Relaxed structures from a DFT study of a free-standing (101) film of 8 cation layers cut from polar orthorhombic (Pca21) Hf0.5Zr0.5O2; polar axis c, Hf and Zr in alternate planes, with 4 H2O taken up on each face and 1 × (H⁺ taken off on the positive face and H⁺ added on the negative face) per 37 Å² cell

They can include metastable forms, forms that only their symmetry keeps from distorting, and reference structures, such as a clean host or a free molecule. Many lattices were held, and may come from another functional. Learned potentials proposed many of the starting structures, and made any amorphous part.

A film (16 H, 8 Hf, 40 O and 8 Zr atoms), relaxed in r2SCAN+rVV10:
72
Lattice="5.0387 0 0 0 7.3042 0 0 0 33.8" pbc="T T F"
H 4.464 3.557 6.984
H 1.107 0.501 7.301
O 3.75 2.978 7.29
H 2.911 3.493 7.255
H 1.436 5.316 7.59
O 1.39 4.367 7.83
O 1.44 7.217 7.983
H 4.006 1.177 8.668
H 4.054 3.234 8.883
H 3.304 5.977 9.072
O 4.291 0.881 9.542
O 4.322 3.527 9.799
Zr 1.265 4.119 9.849
O 2.691 5.821 9.799
O 1.984 2.206 9.86
Hf 1.234 0.297 9.97
O 0.328 5.874 10.677
Zr 3.615 2.163 11.372
O 2.632 0.183 11.665
O 2.327 3.992 11.651
O 0.331 1.239 11.763
Hf 3.686 5.601 11.802
O 4.73 3.879 12.406
Zr 1.329 0.331 13.36
O 2.751 2.069 13.378
O 4.641 6.536 13.439
O 2.308 5.607 13.534
Hf 1.349 3.699 13.571
O 0.391 2.021 14.391
O 2.312 0.193 15.246
O 0.372 4.653 15.249
Zr 3.684 5.725 15.175
O 2.719 3.71 15.331
Hf 3.676 1.836 15.38
O 4.669 0.106 16.131
Zr 1.327 3.828 16.969
O 4.628 2.774 17.082
O 2.697 5.592 17.057
O 2.292 1.828 17.152
Hf 1.344 7.238 17.203
O 0.329 5.515 17.945
Zr 3.675 1.947 18.785
O 0.349 0.857 18.873
O 2.3 3.712 18.884
Hf 3.671 5.342 19.034
O 2.707 7.231 18.963
O 4.675 3.625 19.791
Zr 1.29 0.041 20.583
O 2.647 1.819 20.65
O 4.6 6.244 20.733
O 2.197 5.364 20.765
Hf 1.362 3.444 20.866
O 0.282 1.735 21.592
Zr 3.52 5.508 22.432
O 2.327 7.292 22.407
O 2.874 3.506 22.491
Hf 3.589 1.58 22.61
O 0.382 4.446 22.694
H 1.051 4.884 23.268
H 0.54 7.143 23.4
O 4.61 7.118 23.44
H 0.166 3.316 23.641
O 4.924 2.507 24.211
O 2.48 5.411 24.327
H 1.424 1.701 24.428
O 2.377 1.508 24.594
H 2.436 6.304 24.693
H 4.456 2.91 24.982
H 2.622 2.208 25.241
H 2.903 4.433 25.315
O 3.245 3.649 25.926
H 3.357 3.985 26.816

A film (16 H, 8 Hf, 40 O and 8 Zr atoms), relaxed in r2SCAN+rVV10:
72
Lattice="5.0387 0 0 0 7.3042 0 0 0 33.4" pbc="T T F"
H 4.477 3.569 6.992
H 1.131 0.52 7.308
O 3.763 2.991 7.3
H 2.924 3.506 7.264
H 1.451 5.329 7.596
O 1.404 4.38 7.837
O 1.46 7.234 7.989
H 4.022 1.19 8.675
H 4.069 3.247 8.891
H 3.319 5.991 9.078
O 4.307 0.894 9.549
O 4.338 3.54 9.807
O 2.707 5.834 9.805
O 2 2.22 9.868
Zr 1.28 4.132 9.856
Hf 1.25 0.311 9.977
O 0.343 5.888 10.683
Zr 3.63 2.177 11.381
O 2.647 0.196 11.673
O 2.343 4.006 11.658
O 0.346 1.253 11.77
Hf 3.702 5.614 11.809
O 4.746 3.892 12.413
Zr 1.344 0.344 13.367
O 2.766 2.083 13.386
O 4.657 6.548 13.446
O 2.324 5.62 13.542
Hf 1.365 3.712 13.579
O 0.406 2.033 14.399
Zr 3.7 5.737 15.181
O 2.329 0.206 15.254
O 2.736 3.724 15.342
O 0.386 4.664 15.256
Hf 3.692 1.848 15.391
O 4.688 0.117 16.137
Zr 1.341 3.838 16.978
O 4.649 2.776 17.091
O 2.716 5.609 17.066
O 2.311 1.839 17.162
Hf 1.359 7.255 17.213
O 0.349 5.528 17.949
Zr 3.691 1.963 18.804
O 0.373 0.863 18.893
O 2.316 3.723 18.886
Hf 3.684 5.354 19.025
O 2.737 7.254 18.974
O 4.685 3.636 19.777
Zr 1.339 0.073 20.599
O 2.663 1.837 20.686
O 2.235 5.388 20.747
O 4.632 6.258 20.746
Hf 1.353 3.468 20.885
O 0.287 1.725 21.593
Zr 3.567 5.519 22.38
O 2.837 3.537 22.53
O 0.377 4.479 22.548
O 2.365 7.284 22.49
Hf 3.628 1.645 22.677
H 0.586 7.187 23.213
H 0.294 3.813 23.282
O 4.685 7.112 23.476
O 4.936 2.5 24.189
H 1.341 2.071 24.431
H 2.567 4.254 24.424
O 2.313 1.775 24.612
O 2.951 5.129 24.612
H 0.317 6.796 24.938
H 4.463 2.716 24.998
H 2.224 5.678 25.004
H 2.188 0.941 25.09
O 1.008 6.663 25.655
H 0.545 6.288 26.408

A film (16 H, 8 Hf, 40 O and 8 Zr atoms), relaxed in r2SCAN+rVV10:
72
Lattice="5.0387 0 0 0 7.3042 0 0 0 33.4" pbc="T T F"
H 2.671 4.448 6.979
H 2.256 1.349 7.235
H 0.845 5.905 7.2
O 2.502 0.452 7.514
O 2.554 3.74 7.62
H 3.485 0.574 7.791
O 0.611 5.749 8.119
O 4.829 0.908 8.405
H 4.729 1.863 8.554
H 3.922 3.565 8.594
H 3.722 5.857 8.738
O 4.557 3.382 9.345
Zr 1.461 4.149 9.347
O 2.997 5.839 9.394
Hf 1.362 0.167 9.478
O 2.177 2.122 9.588
O 0.561 5.875 10.532
Zr 3.627 2.194 11.081
O 0.33 1.156 11.189
O 2.374 4.029 11.216
O 2.731 0.19 11.26
Hf 3.79 5.634 11.437
O 4.714 3.874 12.095
Zr 1.344 0.32 12.88
O 2.72 2.081 12.98
O 2.342 5.613 13.135
O 4.652 6.588 13.107
Hf 1.366 3.729 13.179
O 0.368 1.998 13.918
O 2.299 0.198 14.824
Zr 3.688 5.729 14.793
O 2.726 3.703 14.936
O 0.386 4.655 14.855
Hf 3.689 1.822 14.977
O 4.652 0.117 15.771
Zr 1.338 3.829 16.578
O 4.643 2.767 16.668
O 2.702 5.595 16.661
O 2.301 1.828 16.753
Hf 1.352 7.245 16.798
O 0.339 5.516 17.545
Zr 3.69 1.944 18.379
O 0.366 0.862 18.479
O 2.32 3.713 18.485
Hf 3.687 5.345 18.638
O 2.72 7.232 18.562
O 4.695 3.624 19.384
Zr 1.31 0.044 20.185
O 2.667 1.821 20.249
O 4.616 6.245 20.335
O 2.213 5.365 20.367
Hf 1.379 3.444 20.466
O 0.303 1.738 21.196
Zr 3.536 5.51 22.034
O 2.345 7.294 22.008
O 2.892 3.508 22.091
Hf 3.608 1.582 22.21
O 0.399 4.448 22.294
H 1.068 4.886 22.868
H 0.558 7.144 23.001
O 4.629 7.12 23.04
H 0.184 3.318 23.242
O 4.943 2.509 23.812
O 2.499 5.413 23.93
H 1.444 1.703 24.027
O 2.397 1.511 24.194
H 2.456 6.306 24.296
H 4.477 2.912 24.584
H 2.642 2.211 24.841
H 2.923 4.434 24.919
O 3.264 3.65 25.529
H 3.371 3.984 26.421
